Relaxed structures from a DFT study of an adatom of Te on free-standing monolayer 2H-MoS2

They can include metastable forms and reference structures, such as a clean host or a free molecule. Learned potentials proposed many of the starting structures, and made any amorphous part.

A slab (Mo36S72Te, charge +2), relaxed in r2SCAN+rVV10:
109
Lattice="19.0338 0 0 -9.5169 16.4837 0 0 0 19" pbc="T T F"
S 0.004 1.835 6.827
S 3.176 1.834 6.798
S 6.342 1.833 6.793
S 9.516 1.832 6.79
S 12.688 1.831 6.79
S 15.854 1.833 6.783
S -1.589 4.585 6.786
S 1.59 4.581 6.799
S 4.758 4.579 6.796
S 7.928 4.577 6.79
S 11.099 4.578 6.786
S 14.275 4.58 6.787
S -3.174 7.327 6.786
S 0.002 7.32 6.797
S 3.173 7.323 6.794
S 6.342 7.324 6.79
S 9.515 7.325 6.784
S 12.688 7.324 6.783
S -4.758 10.073 6.784
S -1.586 10.07 6.788
S 1.586 10.069 6.793
S 4.758 10.071 6.791
S 7.928 10.07 6.786
S 11.101 10.072 6.783
S -6.344 12.818 6.785
S -3.175 12.822 6.787
S 0 12.82 6.791
S 3.173 12.819 6.793
S 6.343 12.819 6.79
S 9.517 12.82 6.786
S -7.927 15.561 6.784
S -4.762 15.572 6.795
S -1.589 15.569 6.792
S 1.586 15.569 6.793
S 4.763 15.57 6.794
S 7.928 15.561 6.782
Mo 6.346 0.003 8.348
Mo 9.512 0.004 8.346
Mo 15.874 0.006 8.349
Mo 7.93 2.745 8.346
Mo 11.106 2.749 8.343
Mo 14.269 2.752 8.345
Mo 17.415 2.762 8.344
Mo -3.172 5.5 8.343
Mo 6.348 5.496 8.347
Mo 9.513 5.498 8.341
Mo 12.686 5.492 8.339
Mo -1.59 8.236 8.345
Mo 1.591 8.24 8.35
Mo 4.757 8.243 8.347
Mo 7.931 8.237 8.341
Mo 11.105 8.242 8.337
Mo 14.27 8.244 8.339
Mo -3.17 10.99 8.341
Mo -0.005 10.989 8.345
Mo 3.173 10.983 8.347
Mo 6.348 10.989 8.344
Mo 9.513 10.988 8.339
Mo 12.688 10.983 8.338
Mo -7.925 13.733 8.342
Mo -4.764 13.736 8.344
Mo -1.589 13.732 8.344
Mo 1.59 13.737 8.346
Mo 4.756 13.739 8.347
Mo 7.931 13.728 8.345
Mo 9.514 16.449 8.342
Mo 3.173 16.48 8.347
Mo 4.76 2.749 8.353
Mo 1.616 2.763 8.362
Mo -0.008 5.49 8.354
Mo 3.174 5.494 8.354
Mo -6.354 16.479 8.352
S -0.018 1.819 9.874
S 3.185 1.83 9.913
S 6.349 1.832 9.905
S 9.518 1.833 9.899
S 12.686 1.833 9.898
S 15.854 1.836 9.904
S -1.6 4.584 9.91
S 1.592 4.589 9.914
S 4.765 4.582 9.909
S 7.933 4.579 9.9
S 11.101 4.581 9.896
S 14.27 4.585 9.897
S -3.178 7.33 9.899
S -0.004 7.325 9.904
S 3.175 7.329 9.906
S 6.347 7.327 9.9
S 9.518 7.327 9.895
S 12.687 7.326 9.893
S -4.76 10.073 9.893
S -1.59 10.071 9.899
S 1.584 10.073 9.901
S 4.761 10.073 9.9
S 7.933 10.07 9.895
S 11.102 10.071 9.892
S -6.344 12.814 9.897
S -3.176 12.818 9.898
S -0.002 12.819 9.898
S 3.172 12.819 9.9
S 6.345 12.817 9.898
S 9.52 12.813 9.896
S -7.934 15.553 9.908
S -4.761 15.564 9.902
S -1.588 15.566 9.899
S 1.585 15.568 9.899
S 4.763 15.57 9.901
S 7.933 15.559 9.903
Te -0.112 1.753 12.218

A slab (Mo36S72Te, charge +2), relaxed in r2SCAN+rVV10:
109
Lattice="19.0338 0 0 -9.5169 16.4837 0 0 0 19" pbc="T T F"
S 6.355 1.828 6.936
S 9.526 1.833 6.929
S 12.698 1.841 6.945
S 4.761 4.588 6.936
S 7.942 4.585 6.927
S 11.115 4.586 6.941
S 3.167 7.325 6.946
S 6.351 7.332 6.929
S 9.53 7.332 6.941
S 1.576 10.065 6.945
S 4.758 10.072 6.931
S 7.944 10.075 6.945
S -0.012 12.815 6.946
S 3.168 12.818 6.93
S 6.35 12.817 6.935
S -1.589 15.563 6.947
S 1.586 15.568 6.932
S 4.759 15.574 6.935
S 7.933 15.569 6.946
S -0.012 1.84 7.028
S 3.177 1.834 6.96
S 15.873 1.854 6.979
S -1.594 4.556 7.011
S 1.58 4.575 6.981
S 14.283 4.583 6.974
S -3.174 7.318 6.981
S -0.01 7.307 6.977
S 12.695 7.329 6.963
S -4.766 10.075 6.981
S -1.599 10.066 6.968
S 11.112 10.077 6.974
S -6.367 12.825 7.011
S -3.193 12.82 6.978
S 9.542 12.819 6.979
S -7.929 15.553 7.028
S -4.765 15.564 6.982
Mo 3.196 0.035 8.55
Mo 6.355 0.004 8.512
Mo 9.521 0.003 8.491
Mo 12.686 0.001 8.492
Mo 14.262 2.749 8.528
Mo 1.629 2.751 8.549
Mo 4.79 2.765 8.498
Mo 7.943 2.753 8.486
Mo 11.103 2.751 8.494
Mo 3.181 5.501 8.512
Mo 6.356 5.502 8.485
Mo 9.522 5.497 8.493
Mo 12.687 5.496 8.518
Mo -1.589 8.239 8.532
Mo 1.587 8.24 8.511
Mo 4.763 8.243 8.491
Mo 7.934 8.239 8.494
Mo 11.103 8.239 8.518
Mo 14.272 8.239 8.532
Mo -3.176 10.987 8.532
Mo -0.002 10.987 8.508
Mo 3.172 10.987 8.49
Mo 6.344 10.985 8.492
Mo 9.512 10.976 8.528
Mo -1.587 13.738 8.511
Mo 1.585 13.736 8.49
Mo 4.755 13.734 8.487
Mo 7.926 13.73 8.505
Mo 6.338 16.482 8.505
Mo 9.486 16.464 8.53
Mo 17.414 2.744 8.594
Mo 0.002 5.486 8.551
Mo 15.856 5.497 8.55
Mo 12.689 10.982 8.55
Mo -4.764 13.741 8.551
Mo 11.083 13.708 8.594
S 9.52 1.834 10.047
S 7.938 4.583 10.044
S 6.349 7.327 10.047
S 4.757 10.073 10.047
S 3.171 12.819 10.044
S 1.586 15.566 10.047
S 0.066 1.822 10.116
S 6.376 1.848 10.055
S 12.665 1.822 10.06
S 15.811 1.812 10.094
S 3.246 1.874 10.072
S -1.6 4.602 10.114
S 1.617 4.6 10.093
S 4.789 4.598 10.054
S 11.093 4.576 10.059
S 14.253 4.578 10.09
S -3.177 7.337 10.095
S 0.009 7.336 10.087
S 3.187 7.338 10.061
S 9.509 7.318 10.059
S 12.68 7.321 10.081
S -4.752 10.063 10.095
S -1.577 10.078 10.081
S 1.593 10.078 10.059
S 7.911 10.056 10.06
S 11.092 10.053 10.09
S -6.331 12.797 10.115
S -3.159 12.822 10.088
S 0.008 12.823 10.059
S 6.329 12.811 10.05
S 9.475 12.785 10.094
S 7.89 15.544 10.06
S -7.903 15.628 10.117
S -4.724 15.583 10.094
S -1.568 15.574 10.061
S 4.743 15.559 10.05
Te 0.833 0.484 12.073

A slab (Mo36S72Te, charge +2, net moment 2 μB), relaxed in r2SCAN+rVV10:
109
Lattice="19.0338 0 0 -9.5169 16.4837 0 0 0 19" pbc="T T F"
S 0.002 1.827 6.825
S 3.177 1.834 6.777
S 6.345 1.833 6.773
S 9.517 1.832 6.77
S 12.689 1.832 6.774
S 15.853 1.83 6.776
S -1.589 4.584 6.78
S 1.591 4.579 6.786
S 4.757 4.579 6.778
S 7.93 4.58 6.77
S 11.103 4.579 6.77
S 14.275 4.579 6.776
S -3.173 7.324 6.777
S 0.001 7.317 6.783
S 3.174 7.322 6.779
S 6.345 7.325 6.773
S 9.517 7.326 6.77
S 12.689 7.325 6.772
S -4.76 10.071 6.773
S -1.586 10.068 6.775
S 1.588 10.067 6.776
S 4.761 10.071 6.775
S 7.932 10.073 6.774
S 11.102 10.073 6.773
S -6.348 12.819 6.776
S -3.176 12.819 6.773
S 0.001 12.818 6.773
S 3.178 12.82 6.775
S 6.349 12.82 6.779
S 9.516 12.821 6.782
S -7.937 15.563 6.784
S -4.766 15.57 6.778
S -1.588 15.568 6.772
S 1.59 15.568 6.773
S 4.767 15.569 6.781
S 7.937 15.563 6.788
Mo 3.167 0.002 8.338
Mo 6.345 0.001 8.327
Mo 9.517 0.001 8.324
Mo 12.69 0.001 8.33
Mo 15.867 0.002 8.341
Mo 4.765 2.747 8.334
Mo 7.932 2.749 8.325
Mo 11.102 2.748 8.326
Mo 14.269 2.749 8.334
Mo 1.622 2.759 8.347
Mo 17.41 2.764 8.339
Mo 0 5.488 8.343
Mo 3.178 5.498 8.34
Mo 6.348 5.495 8.328
Mo 9.517 5.495 8.324
Mo 12.686 5.495 8.327
Mo 15.855 5.497 8.337
Mo -1.587 8.238 8.333
Mo 1.588 8.238 8.334
Mo 4.762 8.241 8.33
Mo 7.932 8.24 8.326
Mo 11.102 8.24 8.325
Mo 14.273 8.241 8.328
Mo -3.174 10.987 8.327
Mo 0.001 10.986 8.327
Mo 3.174 10.987 8.329
Mo 6.347 10.986 8.33
Mo 9.517 10.985 8.331
Mo 12.688 10.986 8.328
Mo -7.927 13.73 8.339
Mo -4.761 13.735 8.329
Mo -1.587 13.736 8.325
Mo 1.588 13.736 8.326
Mo 4.762 13.735 8.332
Mo 7.928 13.73 8.342
Mo 9.521 16.448 8.357
S 3.193 1.832 9.896
S 6.353 1.831 9.883
S 9.517 1.832 9.878
S 12.681 1.832 9.884
S 15.844 1.835 9.895
S -0.014 1.855 9.853
S -1.598 4.589 9.898
S 1.597 4.59 9.903
S 4.769 4.581 9.889
S 7.934 4.579 9.88
S 11.1 4.579 9.88
S 14.265 4.582 9.888
S -3.178 7.331 9.887
S 0 7.327 9.89
S 3.179 7.331 9.889
S 6.349 7.326 9.882
S 9.517 7.324 9.879
S 12.686 7.326 9.881
S -4.759 10.072 9.881
S -1.587 10.073 9.882
S 1.587 10.073 9.883
S 4.76 10.071 9.883
S 7.932 10.068 9.883
S 11.104 10.069 9.882
S -6.339 12.812 9.887
S -3.172 12.82 9.88
S 0 12.82 9.878
S 3.172 12.819 9.882
S 6.34 12.811 9.89
S 9.518 12.81 9.891
S -7.919 15.549 9.902
S -4.757 15.567 9.885
S -1.585 15.568 9.878
S 1.585 15.568 9.879
S 4.757 15.568 9.888
S 7.921 15.551 9.905
Te -0.037 1.912 12.23

A slab (Mo36S72Te), relaxed in r2SCAN+rVV10:
109
Lattice="19.0338 0 0 -9.5169 16.4837 0 0 0 19" pbc="T T F"
S -0.003 1.842 6.798
S 3.175 1.844 6.794
S 6.345 1.832 6.804
S 9.518 1.83 6.806
S 12.69 1.831 6.807
S 15.862 1.832 6.808
S -1.586 4.582 6.808
S 1.586 4.579 6.811
S 4.759 4.583 6.806
S 7.931 4.579 6.805
S 11.104 4.578 6.806
S 14.276 4.579 6.808
S -3.171 7.327 6.809
S 0.001 7.327 6.811
S 3.171 7.327 6.81
S 6.343 7.327 6.808
S 9.516 7.325 6.805
S 12.69 7.325 6.806
S -4.755 10.071 6.806
S -1.585 10.074 6.811
S 1.586 10.073 6.812
S 4.757 10.074 6.811
S 7.927 10.07 6.806
S 11.103 10.072 6.805
S -6.336 12.812 6.794
S -3.171 12.82 6.809
S 0.001 12.819 6.811
S 3.172 12.82 6.811
S 6.344 12.821 6.811
S 9.508 12.811 6.795
S -7.93 15.567 6.823
S -4.748 15.565 6.794
S -1.581 15.565 6.806
S 1.587 15.566 6.809
S 4.756 15.566 6.809
S 7.92 15.565 6.798
Mo 3.2 0.016 8.348
Mo 11.103 13.704 8.349
Mo 9.518 0 8.363
Mo 12.689 0 8.365
Mo 19.008 0.014 8.352
Mo 1.587 2.742 8.362
Mo 7.932 2.747 8.36
Mo 11.104 2.747 8.362
Mo 14.275 2.748 8.363
Mo -1.584 2.751 8.363
Mo 4.758 2.751 8.358
Mo -3.172 5.495 8.365
Mo 0 5.495 8.366
Mo 3.174 5.495 8.365
Mo 6.346 5.494 8.362
Mo 9.517 5.494 8.361
Mo 12.689 5.494 8.362
Mo -4.758 8.241 8.363
Mo -1.586 8.242 8.367
Mo 1.586 8.242 8.368
Mo 4.758 8.242 8.366
Mo 7.931 8.24 8.363
Mo 11.103 8.24 8.361
Mo -6.341 10.989 8.359
Mo -3.173 10.989 8.365
Mo 0 10.989 8.368
Mo 3.172 10.989 8.368
Mo 6.345 10.988 8.365
Mo 9.513 10.987 8.359
Mo -4.763 13.739 8.359
Mo -1.586 13.737 8.365
Mo 1.586 13.736 8.367
Mo 4.758 13.737 8.367
Mo 7.935 13.738 8.362
Mo -3.17 16.48 8.358
Mo 6.343 16.481 8.363
S -0.004 1.829 9.919
S 3.179 1.829 9.916
S 6.345 1.831 9.914
S 9.517 1.832 9.918
S 12.689 1.832 9.92
S 15.861 1.832 9.919
S -1.587 4.58 9.921
S 1.587 4.574 9.92
S 4.761 4.579 9.919
S 7.932 4.577 9.917
S 11.103 4.579 9.918
S 14.275 4.579 9.919
S -3.173 7.326 9.921
S 0 7.326 9.923
S 3.173 7.325 9.923
S 6.346 7.325 9.92
S 9.518 7.325 9.918
S 12.688 7.326 9.918
S -4.759 10.073 9.919
S -1.588 10.074 9.923
S 1.586 10.073 9.924
S 4.76 10.073 9.923
S 7.931 10.071 9.919
S 11.103 10.072 9.915
S -6.349 12.818 9.915
S -3.178 12.824 9.918
S -0.001 12.821 9.923
S 3.173 12.821 9.923
S 6.349 12.822 9.92
S 9.522 12.816 9.916
S -7.926 15.566 9.886
S -4.758 15.574 9.915
S -1.586 15.569 9.919
S 1.586 15.569 9.921
S 4.758 15.568 9.921
S 7.93 15.572 9.919
Te -7.917 15.574 12.206

A slab (Mo36S72Te, charge +1, net moment 1 μB), relaxed in r2SCAN+rVV10:
109
Lattice="19.0338 0 0 -9.5169 16.4837 0 0 0 19" pbc="T T F"
S -0.008 1.837 6.787
S 3.18 1.835 6.789
S 6.347 1.831 6.794
S 9.517 1.832 6.789
S 12.687 1.832 6.788
S 15.857 1.832 6.792
S -1.589 4.581 6.787
S 1.586 4.575 6.791
S 4.761 4.581 6.788
S 7.932 4.578 6.787
S 11.102 4.577 6.785
S 14.273 4.578 6.786
S -3.173 7.326 6.785
S -0.001 7.326 6.786
S 3.172 7.326 6.787
S 6.344 7.325 6.786
S 9.516 7.323 6.785
S 12.688 7.323 6.785
S -4.758 10.07 6.788
S -1.587 10.075 6.788
S 1.586 10.075 6.788
S 4.759 10.075 6.788
S 7.929 10.07 6.788
S 11.102 10.068 6.786
S -6.336 12.811 6.785
S -3.175 12.824 6.795
S -0.002 12.824 6.791
S 3.173 12.824 6.791
S 6.346 12.824 6.795
S 9.508 12.811 6.786
S -7.931 15.572 6.827
S -4.753 15.574 6.796
S -1.585 15.571 6.793
S 1.585 15.569 6.79
S 4.756 15.571 6.792
S 7.924 15.573 6.795
Mo 9.518 0.003 8.348
Mo 12.687 0.003 8.347
Mo 1.585 2.741 8.348
Mo 7.933 2.749 8.347
Mo 11.102 2.749 8.345
Mo 14.271 2.749 8.345
Mo -1.59 2.754 8.347
Mo 4.761 2.754 8.35
Mo -0.003 5.496 8.344
Mo 3.174 5.495 8.344
Mo 6.347 5.496 8.344
Mo 9.518 5.494 8.343
Mo 12.687 5.494 8.342
Mo 15.858 5.496 8.343
Mo -1.588 8.242 8.343
Mo 1.586 8.242 8.343
Mo 4.759 8.242 8.343
Mo 7.931 8.239 8.343
Mo 11.102 8.237 8.342
Mo 14.274 8.239 8.343
Mo -3.173 10.988 8.346
Mo -0.001 10.99 8.345
Mo 3.172 10.99 8.345
Mo 6.344 10.988 8.347
Mo 9.516 10.98 8.346
Mo 12.689 10.981 8.345
Mo -1.587 13.739 8.35
Mo 1.586 13.738 8.347
Mo 4.758 13.739 8.349
Mo 11.103 13.693 8.342
Mo 3.2 0.024 8.358
Mo 6.352 0.001 8.354
Mo 15.853 0.001 8.353
Mo 19.004 0.025 8.355
Mo -4.763 13.739 8.353
Mo 7.934 13.739 8.353
S -7.934 15.539 9.849
S -0.011 1.848 9.908
S 3.181 1.848 9.91
S 6.351 1.838 9.906
S 9.519 1.835 9.903
S 12.686 1.835 9.903
S 15.853 1.839 9.904
S -1.591 4.587 9.901
S 1.585 4.58 9.9
S 4.761 4.587 9.903
S 7.933 4.582 9.901
S 11.103 4.58 9.9
S 14.272 4.582 9.9
S -3.174 7.326 9.899
S -0.001 7.327 9.899
S 3.172 7.327 9.9
S 6.345 7.326 9.9
S 9.517 7.323 9.899
S 12.688 7.323 9.899
S -4.758 10.066 9.901
S -1.586 10.072 9.901
S 1.586 10.073 9.9
S 4.757 10.072 9.901
S 7.929 10.066 9.901
S 11.103 10.062 9.902
S -6.342 12.804 9.905
S -3.172 12.818 9.905
S 0 12.82 9.903
S 3.171 12.82 9.903
S 6.343 12.819 9.905
S 9.513 12.804 9.905
S -4.744 15.57 9.915
S -1.578 15.569 9.908
S 1.586 15.569 9.904
S 4.749 15.569 9.907
S 7.916 15.571 9.914
Te -7.949 15.474 12.215

A slab (Mo36S72Te, charge +1, net moment 1 μB), relaxed in HSE06:
109
Lattice="18.902 0 0 -9.451 16.3696 0 0 0 19" pbc="T T F"
S -0.007 1.819 6.794
S 3.157 1.819 6.793
S 6.302 1.817 6.791
S 9.451 1.818 6.784
S 12.601 1.818 6.784
S 15.75 1.817 6.792
S -1.578 4.547 6.784
S 1.575 4.541 6.789
S 4.728 4.547 6.784
S 7.877 4.545 6.781
S 11.026 4.545 6.78
S 14.175 4.545 6.781
S -3.151 7.274 6.78
S -0.001 7.273 6.781
S 3.15 7.274 6.781
S 6.301 7.274 6.78
S 9.451 7.272 6.779
S 12.601 7.272 6.779
S -4.725 10 6.784
S -1.577 10.005 6.782
S 1.575 10.004 6.782
S 4.727 10.005 6.782
S 7.875 10 6.784
S 11.026 10 6.785
S -6.296 12.723 6.789
S -3.154 12.735 6.792
S -0.002 12.734 6.785
S 3.152 12.734 6.785
S 6.304 12.736 6.792
S 9.446 12.723 6.789
S -7.877 15.463 6.837
S -4.722 15.466 6.8
S -1.575 15.462 6.79
S 1.575 15.461 6.785
S 4.725 15.462 6.79
S 7.873 15.466 6.8
Mo 6.309 0.001 8.345
Mo 9.453 0.001 8.335
Mo 12.599 0.001 8.335
Mo 15.743 0 8.346
Mo -1.579 2.735 8.34
Mo 1.575 2.724 8.343
Mo 4.729 2.735 8.34
Mo 7.879 2.73 8.334
Mo 11.026 2.728 8.331
Mo 14.173 2.73 8.334
Mo -0.002 5.457 8.332
Mo 3.152 5.457 8.332
Mo 6.303 5.457 8.33
Mo 9.452 5.455 8.328
Mo 12.6 5.455 8.328
Mo 15.749 5.457 8.33
Mo -1.576 8.184 8.329
Mo 1.575 8.184 8.328
Mo 4.726 8.184 8.329
Mo 7.876 8.181 8.329
Mo 11.026 8.179 8.329
Mo 14.176 8.181 8.329
Mo -3.151 10.911 8.334
Mo -0.001 10.913 8.331
Mo 3.151 10.913 8.33
Mo 6.301 10.911 8.333
Mo 9.448 10.903 8.337
Mo 12.604 10.903 8.337
Mo -4.728 13.641 8.345
Mo -1.575 13.642 8.337
Mo 1.575 13.642 8.333
Mo 4.725 13.642 8.337
Mo 7.878 13.641 8.345
Mo 11.026 13.598 8.344
Mo 3.179 0.023 8.358
Mo 18.873 0.022 8.359
S -7.874 15.435 9.843
S -0.012 1.842 9.896
S 3.162 1.842 9.895
S 6.31 1.827 9.888
S 9.454 1.821 9.882
S 12.597 1.821 9.882
S 15.742 1.827 9.888
S 11.026 4.548 9.878
S -1.58 4.558 9.883
S 1.575 4.553 9.882
S 4.731 4.558 9.882
S 7.879 4.55 9.879
S 14.173 4.55 9.879
S -3.151 7.275 9.878
S 0 7.277 9.878
S 3.15 7.277 9.878
S 6.301 7.275 9.877
S 9.451 7.271 9.877
S 12.601 7.271 9.877
S -4.721 9.992 9.881
S -1.574 10.001 9.879
S 1.575 10.002 9.877
S 4.724 10.001 9.879
S 7.871 9.993 9.881
S 11.026 9.989 9.883
S -6.293 12.71 9.891
S -3.147 12.727 9.886
S 0.002 12.729 9.882
S 3.148 12.729 9.882
S 6.297 12.727 9.885
S 9.443 12.71 9.89
S -4.703 15.459 9.899
S -1.564 15.459 9.888
S 1.575 15.46 9.883
S 4.714 15.459 9.888
S 7.853 15.458 9.9
Te -7.865 15.416 12.221

A slab (Mo36S72Te), relaxed in HSE06:
109
Lattice="18.902 0 0 -9.451 16.3696 0 0 0 19" pbc="T T F"
S -0.002 1.828 6.797
S 3.153 1.828 6.797
S 6.3 1.818 6.804
S 9.451 1.818 6.802
S 12.601 1.818 6.801
S 15.752 1.818 6.802
S -1.575 4.55 6.803
S 1.576 4.546 6.807
S 7.876 4.547 6.802
S 11.026 4.547 6.801
S 14.177 4.548 6.801
S 4.726 4.55 6.804
S -3.149 7.276 6.803
S 0.001 7.276 6.805
S 3.15 7.275 6.806
S 6.3 7.276 6.804
S 9.451 7.276 6.802
S 12.602 7.276 6.802
S -4.722 10.002 6.804
S -1.574 10.004 6.806
S 1.575 10.004 6.807
S 4.725 10.004 6.806
S 7.874 10.002 6.804
S 11.027 10.004 6.804
S -6.293 12.726 6.798
S -3.15 12.732 6.808
S 0 12.731 6.806
S 3.15 12.731 6.805
S 6.302 12.732 6.807
S 9.445 12.725 6.797
S -7.875 15.46 6.824
S -4.716 15.457 6.797
S -1.572 15.458 6.804
S 1.575 15.459 6.803
S 4.723 15.458 6.803
S 7.867 15.458 6.796
Mo 3.175 0.014 8.346
Mo 12.601 0 8.35
Mo 18.878 0.014 8.345
Mo -1.574 2.732 8.35
Mo 7.877 2.728 8.35
Mo 11.026 2.728 8.348
Mo 14.176 2.729 8.348
Mo -3.151 5.457 8.35
Mo 9.451 5.456 8.349
Mo 12.602 5.456 8.348
Mo 11.027 8.184 8.35
Mo 11.027 13.613 8.346
Mo 6.298 16.367 8.349
Mo 9.452 0 8.351
Mo 1.575 2.724 8.352
Mo 4.725 2.732 8.351
Mo -0.001 5.457 8.353
Mo 3.151 5.457 8.354
Mo 6.302 5.457 8.351
Mo -4.725 8.184 8.351
Mo -1.575 8.185 8.353
Mo 1.575 8.184 8.354
Mo 4.726 8.185 8.353
Mo 7.876 8.184 8.351
Mo -6.296 10.912 8.351
Mo -3.15 10.912 8.354
Mo 0 10.913 8.354
Mo 3.151 10.913 8.354
Mo 6.301 10.912 8.353
Mo 9.448 10.912 8.351
Mo -4.729 13.643 8.352
Mo -1.574 13.642 8.354
Mo 1.575 13.641 8.353
Mo 4.725 13.642 8.353
Mo 7.88 13.644 8.352
Mo -3.148 16.366 8.351
S -0.006 1.819 9.9
S 3.156 1.819 9.901
S 6.302 1.82 9.898
S 9.452 1.82 9.898
S 12.601 1.82 9.897
S 15.75 1.82 9.896
S -1.577 4.548 9.899
S 1.575 4.544 9.9
S 4.727 4.549 9.9
S 7.877 4.547 9.898
S 11.027 4.547 9.896
S 14.176 4.546 9.896
S -3.151 7.274 9.899
S 0 7.275 9.901
S 3.151 7.275 9.902
S 6.302 7.275 9.9
S 9.452 7.274 9.898
S 12.601 7.274 9.897
S -4.725 10.001 9.9
S -1.575 10.003 9.902
S 1.576 10.003 9.902
S 4.726 10.004 9.902
S 7.876 10.002 9.9
S 11.027 10.002 9.898
S -6.303 12.728 9.901
S -3.153 12.733 9.901
S 0 12.732 9.902
S 3.151 12.732 9.901
S 6.304 12.734 9.9
S 9.454 12.727 9.9
S -7.875 15.46 9.876
S -4.722 15.465 9.901
S -1.572 15.461 9.9
S 1.576 15.461 9.899
S 4.724 15.461 9.899
S 7.873 15.465 9.9
Te -7.874 15.459 12.204

A slab (Mo36S72Te, charge -1, net moment 1 μB), relaxed in r2SCAN+rVV10:
109
Lattice="19.0338 0 0 -9.5169 16.4837 0 0 0 19" pbc="T T F"
S -0.002 1.829 6.737
S 3.171 1.831 6.741
S 6.345 1.831 6.741
S 9.519 1.831 6.743
S 12.691 1.831 6.743
S 15.863 1.827 6.741
S -1.586 4.574 6.745
S 1.585 4.579 6.742
S 4.758 4.58 6.742
S 7.932 4.58 6.744
S 11.106 4.58 6.745
S 14.278 4.579 6.744
S -3.171 7.326 6.746
S 0 7.326 6.745
S 3.172 7.328 6.745
S 6.345 7.328 6.746
S 9.519 7.328 6.746
S 12.691 7.327 6.746
S -4.758 10.074 6.746
S -1.585 10.073 6.745
S 1.587 10.074 6.746
S 4.759 10.076 6.746
S 7.932 10.075 6.746
S 11.105 10.075 6.746
S -6.349 12.822 6.746
S -3.172 12.819 6.744
S 0.002 12.82 6.745
S 3.178 12.822 6.748
S 6.347 12.823 6.742
S 9.514 12.823 6.742
S -7.934 15.566 6.737
S -4.759 15.566 6.741
S -1.585 15.566 6.742
S 1.589 15.566 6.743
S 4.763 15.567 6.741
S 7.932 15.568 6.709
Mo 3.173 0 8.295
Mo 6.345 -0.001 8.296
Mo 12.689 0.003 8.298
Mo 1.587 2.747 8.295
Mo 4.758 2.747 8.295
Mo 7.931 2.746 8.297
Mo 11.105 2.747 8.298
Mo 14.273 2.748 8.298
Mo 17.449 2.74 8.299
Mo -3.17 5.494 8.301
Mo -0.001 5.493 8.3
Mo 3.172 5.495 8.299
Mo 6.344 5.495 8.299
Mo 9.519 5.495 8.3
Mo 12.692 5.495 8.301
Mo -4.756 8.242 8.302
Mo -1.586 8.242 8.301
Mo 1.586 8.242 8.301
Mo 4.758 8.243 8.301
Mo 7.932 8.243 8.301
Mo 11.105 8.244 8.302
Mo -6.343 10.991 8.302
Mo -3.172 10.989 8.301
Mo 0 10.989 8.301
Mo 3.173 10.99 8.303
Mo 6.347 10.987 8.301
Mo 9.517 10.986 8.3
Mo -4.76 13.736 8.299
Mo -1.586 13.735 8.299
Mo 1.588 13.736 8.301
Mo 4.765 13.74 8.301
Mo 11.098 13.741 8.3
Mo 7.93 13.76 8.293
Mo 0.001 16.482 8.298
Mo 6.365 16.47 8.292
Mo 9.502 16.474 8.288
S 0 1.823 9.857
S 3.172 1.83 9.851
S 6.343 1.831 9.852
S 9.518 1.831 9.853
S 12.69 1.831 9.854
S 15.864 1.822 9.858
S -1.585 4.571 9.855
S 1.585 4.575 9.854
S 4.758 4.577 9.854
S 7.931 4.578 9.854
S 11.104 4.578 9.855
S 14.279 4.576 9.856
S -3.171 7.325 9.857
S 0 7.325 9.857
S 3.172 7.325 9.856
S 6.346 7.326 9.856
S 9.518 7.327 9.857
S 12.691 7.326 9.857
S -4.757 10.075 9.857
S -1.586 10.073 9.856
S 1.586 10.074 9.857
S 4.76 10.076 9.858
S 7.932 10.074 9.857
S 11.103 10.077 9.858
S -6.35 12.825 9.856
S -3.173 12.821 9.855
S 0.001 12.821 9.856
S 3.179 12.825 9.857
S 6.352 12.826 9.862
S 9.511 12.827 9.859
S -7.938 15.572 9.858
S -4.761 15.568 9.853
S -1.586 15.568 9.853
S 1.589 15.568 9.855
S 4.766 15.572 9.86
S 7.932 15.568 9.892
Te 7.937 15.57 12.291
